Relaxed structures: Fm-3m LiBr(100) on Fm-3m MgSe(100)

1 cell of LiBr(100) on 1 of MgSe(100), with [01-1] along [011]; the film is strained by +0.2% and +0.2% in the plane and +0.1% along its normal. The learned potential PET-MAD placed the film on the substrate, for up to three pairs of terminations. DFT then relaxed up to 6 Å on each side of the interface, with the rest of the substrate held and the rest of the film rigid, and the same atoms of each slab alone.

The slab of Fm-3m MgSe(100) alone (7 Mg and 7 Se atoms), relaxed in r2SCAN+rVV10:
14
Lattice="3.8544 0 0 0 3.8544 0 0 0 30.24" pbc="T T F"
Se 1.933 1.92 6.863
Mg 0.005 3.851 7.076
Mg 1.928 1.928 9.6
Se 3.853 3.852 9.706
Mg 0 0 12.394
Se 1.927 1.927 12.394
Se 0 0 15.12
Mg 1.927 1.927 15.12
Mg 0 0 17.845
Se 1.927 1.927 17.845
Se 0.001 0.002 20.548
Mg 1.929 1.93 20.642
Mg 0.001 0.004 23.166
Se 1.929 1.931 23.404
